Relaxed structures: amorphous Si50B44P6 oxide

A learned potential made each cell by melting and quenching, and DFT then relaxed it at 0 K.

A cell of the glass, with its volume free (B16O65P2Si18), relaxed in r2SCAN+rVV10:
101
Lattice="11.2783 0 0 0 11.2783 0 0 0 11.2783" pbc="T T T"
O 1.744 1.161 0.052
O 4.323 7.714 0.139
O 10.165 1.134 0.303
O 4.488 5.138 0.305
P 8.733 1.335 0.446
O 8.78 4.761 0.407
O 0.983 3.64 0.473
Si 5.295 6.512 0.557
O 5.283 10.831 0.618
O 11.155 7.268 0.676
O 7.916 0.065 0.845
Si 1.918 2.424 1.04
O 3.509 2.829 1.047
O 0.675 10.615 1.12
O 8.347 2.408 1.53
Si 6.552 10.822 1.593
Si 8.558 4.025 1.794
B 10.586 7.815 1.78
O 5.674 6.635 2.109
B 11.234 10.265 2.189
O 9.483 7.163 2.277
O 6.799 9.349 2.317
O 7.226 4.558 2.494
O 10.96 8.945 2.454
O 1.522 2.141 2.58
O 9.901 4.338 2.64
O 6.495 0.276 3.081
O 10.727 11.179 3.115
Si 6.588 5.875 3.187
B 9.064 7.058 3.566
B 1.746 1.464 3.724
O 2.445 0.289 3.809
O 7.735 6.842 3.8
Si 7.005 10.124 3.768
B 10.097 4.04 3.944
O 8.552 10.001 4.18
O 0.091 3.883 4.422
O 5.674 5.395 4.413
Si 9.802 11.007 4.445
O 9.971 7.06 4.587
O 8.988 3.752 4.718
O 9.097 1.135 4.829
O 1.222 1.879 4.954
O 6.101 9.736 5.066
B 2.58 11.074 5.099
B 0.286 2.809 5.267
O 1.92 9.949 5.49
Si 9.136 2.48 5.729
O 10.634 10.456 5.701
B 10.342 7.397 5.855
O 3.38 0.465 5.976
Si 5.835 5.42 6.009
O 0.27 8.008 6.027
O 10.67 2.565 6.297
Si 0.577 9.565 6.299
O 5.984 3.893 6.546
O 7.2 6.16 6.462
O 4.571 6.255 6.564
P 6.23 9.499 6.615
O 7.963 2.526 6.806
O 7.612 8.795 6.789
O 9.577 7.151 6.969
B 6.771 3.036 7.242
O 5.104 8.778 7.199
Si 8.008 7.261 7.287
O 6.376 10.921 7.262
O 2.995 2.676 7.386
Si 3.147 1.065 7.454
O 0.637 9.824 7.894
Si 4.16 6.413 8.13
O 3.094 5.219 8.246
O 1.87 0.521 8.258
O 4.462 0.668 8.295
B 5.555 11.186 8.387
O 6.35 2.601 8.481
Si 2.777 3.705 8.613
B 1.065 10.81 8.751
O 5.541 6.09 8.942
O 7.712 7.125 8.874
O 3.446 7.666 8.871
O 1.257 3.673 9.137
O 7.982 4.241 9.559
B 6.646 6.614 9.57
O 5.902 10.697 9.618
O 3.769 3.265 9.8
Si 7.04 2.948 9.883
O 10.321 4.529 9.937
O 0.662 10.742 10.045
Si 3.306 8.348 10.334
O 3.747 9.919 10.304
O 8.071 1.78 10.38
Si 0.598 4.448 10.392
B 9.058 4.541 10.383
O 1.199 5.953 10.522
B 4.955 10.486 10.603
O 6.656 6.642 10.935
O 1.8 8.206 10.897
O 5.969 3.057 11.09
B 0.957 7.158 11.128
Si 4.425 3.575 11.226
B 0.96 0.04 11.259

A cell of the glass, with its volume free (B15O66P3Si18), relaxed in r2SCAN+rVV10:
102
Lattice="11.179 0 0 0 11.179 0 0 0 11.179" pbc="T T T"
O 7.975 3.576 0.02
Si 8.769 2.182 0.142
O 1.959 2.673 0.316
B 3.237 3.215 0.254
Si 7.26 4.975 0.315
O 4.64 8.924 0.275
O 7.705 1 0.41
O 4.327 2.434 0.441
O 5.665 4.763 0.415
Si 4.383 0.816 0.497
Si 10.527 8.492 0.517
O 6.868 9.67 0.518
P 1.512 1.197 0.693
B 5.915 8.716 0.715
O 2.845 0.387 0.901
O 2.522 7.3 0.92
Si 1.215 6.389 1.141
Si 6.978 11.074 1.306
O 9.757 2.31 1.412
O 6.241 7.566 1.351
O 10.036 9.742 1.436
O 11.17 7.388 1.528
O 5.455 0.374 1.617
O 7.858 5.607 1.71
O 0.92 1.376 2.138
O 1.538 5.335 2.295
Si 7.356 6.994 2.371
O 7.843 10.713 2.631
Si 10.739 2.168 2.66
O 8.506 8.067 2.714
Si 9.028 9.596 2.713
O 11.11 3.588 3.288
O 4.143 7.224 3.412
Si 0.983 4.751 3.677
O 10.052 1.312 3.848
O 6.612 6.727 3.795
O 2.761 9.732 4.064
O 9.758 9.884 4.128
P 5.28 7.408 4.29
O 2.231 4.144 4.534
O 0.3 5.944 4.531
O 5.665 8.939 4.539
Si 10.351 0.058 4.798
O 0.792 11.093 4.9
P 1.779 9.894 5.112
B 10.455 6.113 5.409
O 0.858 8.639 5.373
O 9.486 5.17 5.51
B 6.225 9.671 5.577
O 6.017 11.014 5.609
O 5.179 6.749 5.696
B 2.129 3.615 5.79
O 6.448 2.123 5.956
O 0.896 3.248 6.249
O 10.342 7.227 6.208
O 9.785 0.234 6.306
B 10.991 8.418 6.255
O 7.592 4.141 6.356
B 8.933 4.299 6.395
B 6.093 0.915 6.469
O 3.254 3.427 6.546
B 6.497 3.372 6.53
O 6.971 9.02 6.523
O 2.357 10.257 6.543
O 3.356 8.152 6.956
B 4.16 4.297 7.064
Si 4.446 6.966 7.136
O 5.465 3.958 7.22
O 10.616 9.35 7.184
B 3.277 9.488 7.227
O 9.689 3.605 7.297
B 10.167 10.628 7.39
O 3.742 5.557 7.472
Si 0.069 3.323 7.643
O 5.82 0.845 7.811
Si 6.821 8.509 8.057
O 4.06 10.128 8.106
O 5.604 7.44 8.151
O 0.143 1.909 8.399
O 0.731 4.526 8.514
O 8.189 7.831 8.528
O 10.048 11.115 8.656
Si 5.29 10.867 8.816
O 0.978 7.188 8.885
O 6.472 9.778 9.002
B 10.341 1.218 9.081
O 9.886 5.934 9.255
Si 0.307 5.795 9.406
Si 8.719 6.925 9.749
B 1.342 8.207 9.739
O 2.684 8.496 9.821
O 9.54 1.895 9.955
O 4.819 0.326 10.207
O 7.512 6.007 10.28
O 4.428 6.51 10.523
O 0.457 8.841 10.564
O 0.601 0.608 10.902
O 0.738 5.624 10.957
Si 3.569 7.802 10.995
O 9.23 7.868 10.957
O 3.351 4.531 11.136
B 4.515 5.272 11.088
